Relaxed structures: Fm-3m Ir(100) on Pm-3m Cu3Au(100)

2 cells of Ir(100) on 1 of Cu3Au(100), with [010] along [010]; the film is strained by −2.8% and −2.8% in the plane and +2.1% along its normal. The learned potential PET-MAD placed the film on the substrate, for up to three pairs of terminations. DFT then relaxed up to 6 Å on each side of the interface, with the rest of the substrate held and the rest of the film rigid, and the same atoms of each slab alone.

The interface (Au4Cu12Ir14), relaxed in r2SCAN+rVV10:
30
Lattice="3.726 0 0 0 3.726 0 0 0 40.32" pbc="T T F"
Au 3.724 3.723 6.933
Cu 1.863 1.86 7.07
Cu 0.003 1.861 8.791
Cu 1.863 3.723 8.791
Cu 1.862 1.862 10.641
Au 3.725 3.725 10.652
Cu 1.863 0 12.493
Cu 0 1.863 12.493
Au 0 0 14.356
Cu 1.863 1.863 14.356
Cu 0 1.862 16.207
Cu 1.863 3.725 16.207
Au 0 3.724 18.035
Cu 1.863 1.861 18.052
Cu 3.725 1.86 19.906
Cu 1.863 3.721 19.906
Ir 1.862 1.859 21.785
Ir 3.725 3.722 21.773
Ir 3.725 1.859 23.672
Ir 1.862 3.721 23.672
Ir 1.862 1.858 25.664
Ir 3.725 3.721 25.665
Ir 3.725 1.858 27.614
Ir 1.862 3.721 27.614
Ir 1.862 1.857 29.58
Ir 3.725 3.72 29.58
Ir 0.001 1.856 31.538
Ir 1.864 3.719 31.538
Ir 1.866 1.856 33.421
Ir 0.003 3.719 33.421

The strained slab of Fm-3m Ir(100) alone (Ir14), relaxed in r2SCAN+rVV10:
14
Lattice="3.726 0 0 0 3.726 0 0 0 25.6" pbc="T T F"
Ir 1.86 1.856 6.988
Ir 3.723 3.719 6.988
Ir 3.723 1.856 8.859
Ir 1.86 3.719 8.859
Ir 1.86 1.856 10.862
Ir 3.723 3.719 10.862
Ir 3.723 1.856 12.8
Ir 1.86 3.719 12.8
Ir 1.86 1.855 14.766
Ir 3.723 3.718 14.766
Ir 3.725 1.854 16.723
Ir 1.862 3.717 16.723
Ir 1.864 1.854 18.607
Ir 0.001 3.717 18.607

The interface (Au4Cu12Ir14), relaxed in r2SCAN+rVV10:
30
Lattice="3.726 0 0 0 3.726 0 0 0 40.32" pbc="T T F"
Cu 3.724 1.86 6.857
Cu 1.861 3.721 6.857
Au 3.725 0 8.663
Cu 1.861 1.862 8.655
Cu 3.717 1.862 10.522
Cu 1.861 3.724 10.522
Au 0 0 12.374
Cu 1.863 1.863 12.374
Cu 1.863 0 14.237
Cu 0 1.863 14.237
Au 3.725 0.001 16.087
Cu 1.862 1.864 16.084
Cu 1.862 0.001 17.924
Cu 3.725 1.864 17.924
Au 3.725 0.001 19.739
Cu 1.862 1.864 19.856
Ir 1.862 0.001 21.859
Ir 3.725 1.864 21.859
Ir 3.725 0.001 23.738
Ir 1.862 1.864 23.752
Ir 1.862 0.001 25.738
Ir 3.725 1.864 25.738
Ir 3.725 0.001 27.688
Ir 1.863 1.864 27.688
Ir 1.863 0 29.654
Ir 0 1.863 29.654
Ir 1.864 1.862 31.611
Ir 0.001 3.725 31.611
Ir 0.004 1.862 33.495
Ir 1.867 3.725 33.495
